Relaxed structures: P-3m1 SnS2(0001) on P21 Te2O5(10-1)

7 cells of SnS2(0001) on 2 of Te2O5(10-1), with [1-540] along [010]; the film is strained by −1.0% and −3.4% in the plane and +2.4% along its normal. The learned potential PET-MAD placed the film on the substrate, for up to three pairs of terminations. DFT then relaxed up to 6 Å on each side of the interface, with the rest of the substrate held and the rest of the film rigid, and the same atoms of each slab alone.

The interface (80 O, 56 S, 28 Sn and 32 Te atoms), relaxed in r2SCAN+rVV10:
196
Lattice="-9.3615 0 0 -4.6808 -8.3112 0 0 0 56" pbc="T T F"
O -10.282 -6.954 6.601
O -5.601 -6.954 6.601
O -6.053 -1.431 7.114
O -1.373 -1.431 7.114
Te -9.463 -2.913 7.71
Te -4.783 -2.913 7.71
Te -9.876 -8.155 7.855
Te -5.196 -8.155 7.855
O -8.536 -1.233 8.156
O -3.856 -1.233 8.156
O -7.769 -3.708 8.359
O -3.088 -3.708 8.359
O -13.225 -6.954 8.682
O -8.544 -6.954 8.682
O -10.889 -8.264 9.461
O -6.208 -8.264 9.461
O -10.103 -3.033 9.558
O -5.422 -3.033 9.558
O -11.181 -5.562 9.654
O -6.5 -5.562 9.654
Te -7.087 -3.803 10.214
Te -2.406 -3.803 10.214
Te -12.19 -7.09 10.294
Te -7.51 -7.09 10.294
O -8.379 -0.31 10.937
O -3.698 -0.31 10.937
O -8.619 -5.717 11.154
O -3.938 -5.717 11.154
O -10.991 -7.137 11.846
O -6.311 -7.137 11.846
O -10.682 -4.25 11.998
O -6.001 -4.25 11.998
Te -9.866 -5.773 12.718
Te -5.186 -5.773 12.718
Te -9.352 -0.771 12.689
Te -4.672 -0.771 12.689
O -8.923 -7.326 13.316
O -4.242 -7.326 13.316
O -7.709 -1.413 13.31
O -3.029 -1.413 13.31
O -8.651 -4.667 13.685
O -3.97 -4.667 13.685
O -10.992 -6.002 14.263
O -6.311 -6.002 14.263
O -6.583 -3.343 14.633
O -1.902 -3.343 14.633
O -5.369 -0.944 14.638
O -0.688 -0.944 14.638
Te -7.526 -4.896 15.23
Te -2.845 -4.896 15.23
Te -7.012 -1.586 15.26
Te -2.331 -1.586 15.26
O -8.377 -6.415 15.881
O -3.696 -6.415 15.881
O -8.637 -3.568 16.129
O -3.957 -3.568 16.129
O -10.978 -4.968 16.748
O -6.297 -4.968 16.748
O -6.036 -2.12 16.996
O -1.356 -2.12 16.996
Te -9.352 -6.949 17.617
Te -4.672 -6.949 17.617
Te -9.866 -3.639 17.647
Te -5.186 -3.639 17.647
O -12.39 -7.591 18.239
O -7.709 -7.591 18.239
O -8.923 -5.192 18.244
O -4.242 -5.192 18.244
O -8.651 -2.533 18.614
O -3.97 -2.533 18.614
O -10.992 -3.868 19.192
O -6.311 -3.868 19.192
O -10.05 -7.122 19.567
O -5.369 -7.122 19.567
O -6.583 -1.209 19.562
O -1.902 -1.209 19.562
Te -11.693 -7.764 20.189
Te -7.012 -7.764 20.189
Te -7.526 -2.762 20.159
Te -2.845 -2.762 20.159
O -8.343 -4.285 20.841
O -3.673 -4.277 20.846
O -8.65 -1.43 21.045
O -3.971 -1.423 21.029
O -6.29 -2.813 21.725
O -1.606 -2.813 21.707
O -10.725 -8.28 21.928
O -6.006 -8.241 21.925
Te -4.834 -4.75 22.564
Te -9.485 -4.741 22.554
Te -9.853 -1.459 22.604
Te -5.153 -1.467 22.579
O -3.219 -5.639 23.171
O -7.829 -5.505 23.21
O -8.889 -3.031 23.194
O -4.189 -3.029 23.194
O -3.856 -0.311 23.387
O -8.525 -0.361 23.457
O -6.155 -1.635 24.227
O -1.553 -1.569 24.167
O -10.244 -4.856 24.386
O -5.485 -4.882 24.412
O -10.985 -7.36 24.553
O -6.282 -7.298 24.751
Te -11.901 -5.715 24.986
Te -7.233 -5.609 25.053
Te -7.515 -0.499 25.059
Te -2.928 -0.371 25.056
O -8.569 -7.008 25.516
O -13.049 -7.286 25.843
O -8.177 -1.799 26.11
O -5.778 -0.628 26.936
S -5.541 -4.866 28.287
S -8.977 -3.674 28.282
S -2.944 -2.396 28.334
S -6.196 -1.098 28.321
S -0.29 -0.025 28.33
S -8.256 -7.159 28.432
S -11.566 -5.943 28.359
Sn -6.937 -3.312 29.682
Sn -12.307 -7.879 29.817
Sn -3.563 -4.36 29.816
Sn -10.249 -2.016 29.762
Sn -6.254 -6.798 29.882
Sn -9.595 -5.571 29.901
Sn -4.21 -0.794 29.949
S -8.17 -1.64 31.184
S -4.23 -6.338 31.337
S -7.553 -5.138 31.335
S -10.926 -3.938 31.33
S -4.971 -2.825 31.266
S -10.29 -7.52 31.385
S -2.188 -0.472 31.391
S -8.256 -7.162 34.387
S -11.599 -5.975 34.387
S -5.581 -4.788 34.387
S -8.925 -3.6 34.387
S -2.906 -2.413 34.387
S -6.25 -1.226 34.387
S -0.232 -0.039 34.387
Sn -12.266 -7.953 35.882
Sn -6.248 -6.766 35.882
Sn -9.591 -5.579 35.882
Sn -3.573 -4.391 35.882
Sn -6.916 -3.204 35.882
Sn -10.26 -2.017 35.882
Sn -4.242 -0.829 35.882
S -10.257 -7.556 37.375
S -4.239 -6.368 37.375
S -7.582 -5.181 37.375
S -10.926 -3.993 37.375
S -4.908 -2.806 37.375
S -8.251 -1.619 37.375
S -2.233 -0.431 37.375
S -8.256 -7.162 40.458
S -11.599 -5.975 40.458
S -5.581 -4.788 40.458
S -8.925 -3.6 40.458
S -2.906 -2.413 40.458
S -6.25 -1.226 40.458
S -0.232 -0.039 40.458
Sn -12.266 -7.953 41.954
Sn -6.248 -6.766 41.954
Sn -9.591 -5.579 41.954
Sn -3.573 -4.391 41.954
Sn -6.916 -3.204 41.954
Sn -10.26 -2.017 41.954
Sn -4.242 -0.829 41.954
S -10.257 -7.556 43.447
S -4.239 -6.368 43.447
S -7.582 -5.181 43.447
S -10.926 -3.993 43.447
S -4.908 -2.806 43.447
S -8.251 -1.619 43.447
S -2.233 -0.431 43.447
S -8.215 -7.143 46.492
S -11.559 -5.955 46.492
S -5.541 -4.768 46.492
S -8.884 -3.581 46.492
S -2.866 -2.394 46.492
S -6.209 -1.206 46.492
S -0.191 -0.019 46.492
Sn -12.223 -7.933 47.985
Sn -6.205 -6.746 47.985
Sn -9.548 -5.559 47.985
Sn -3.53 -4.371 47.985
Sn -6.873 -3.184 47.985
Sn -10.216 -1.997 47.985
Sn -4.198 -0.809 47.985
S -10.214 -7.535 49.478
S -4.196 -6.348 49.478
S -7.54 -5.16 49.478
S -10.883 -3.973 49.478
S -4.865 -2.786 49.478
S -8.208 -1.598 49.478
S -2.19 -0.411 49.478

The strained slab of P-3m1 SnS2(0001) alone (56 S and 28 Sn atoms), relaxed in r2SCAN+rVV10:
84
Lattice="-9.3615 0 0 -4.6808 -8.3112 0 0 0 34.56" pbc="T T F"
S -8.301 -7.228 6.722
S -11.645 -6.042 6.721
S -5.628 -4.855 6.722
S -8.97 -3.668 6.721
S -2.951 -2.479 6.722
S -6.296 -1.293 6.721
S -0.275 -0.107 6.721
Sn -12.308 -8.018 8.214
Sn -6.29 -6.832 8.213
Sn -9.634 -5.643 8.214
Sn -3.616 -4.456 8.214
Sn -6.96 -3.268 8.214
Sn -10.302 -2.081 8.214
Sn -4.285 -0.894 8.214
S -10.301 -7.621 9.708
S -4.283 -6.434 9.708
S -7.625 -5.248 9.707
S -10.969 -4.06 9.706
S -4.952 -2.873 9.707
S -8.295 -1.685 9.707
S -2.277 -0.498 9.709
S -8.267 -7.214 12.749
S -11.611 -6.027 12.749
S -5.592 -4.84 12.749
S -8.936 -3.652 12.749
S -2.918 -2.465 12.749
S -6.261 -1.278 12.749
S -0.243 -0.09 12.749
Sn -12.277 -8.005 14.244
Sn -6.259 -6.817 14.244
Sn -9.602 -5.63 14.244
Sn -3.584 -4.443 14.244
Sn -6.928 -3.256 14.244
Sn -10.271 -2.068 14.244
Sn -4.253 -0.881 14.244
S -10.268 -7.607 15.737
S -4.25 -6.42 15.737
S -7.594 -5.232 15.737
S -10.937 -4.045 15.737
S -4.919 -2.858 15.737
S -8.262 -1.671 15.737
S -2.244 -0.483 15.737
S -8.267 -7.214 18.82
S -11.611 -6.027 18.82
S -5.592 -4.84 18.82
S -8.936 -3.652 18.82
S -2.918 -2.465 18.82
S -6.261 -1.278 18.82
S -0.243 -0.09 18.82
Sn -12.277 -8.005 20.315
Sn -6.259 -6.817 20.315
Sn -9.602 -5.63 20.315
Sn -3.584 -4.443 20.315
Sn -6.928 -3.256 20.315
Sn -10.271 -2.068 20.315
Sn -4.253 -0.881 20.315
S -10.268 -7.607 21.808
S -4.25 -6.42 21.808
S -7.594 -5.232 21.808
S -10.937 -4.045 21.808
S -4.919 -2.858 21.808
S -8.262 -1.671 21.808
S -2.244 -0.483 21.808
S -8.227 -7.194 24.854
S -11.57 -6.007 24.854
S -5.552 -4.82 24.854
S -8.895 -3.632 24.854
S -2.877 -2.445 24.854
S -6.221 -1.258 24.854
S -0.203 -0.07 24.854
Sn -12.234 -7.985 26.346
Sn -6.216 -6.798 26.346
Sn -9.559 -5.61 26.346
Sn -3.541 -4.423 26.346
Sn -6.884 -3.236 26.346
Sn -10.228 -2.048 26.346
Sn -4.21 -0.861 26.346
S -10.226 -7.586 27.839
S -4.207 -6.399 27.839
S -7.551 -5.212 27.839
S -10.894 -4.024 27.839
S -4.876 -2.837 27.839
S -8.22 -1.65 27.839
S -2.201 -0.463 27.839
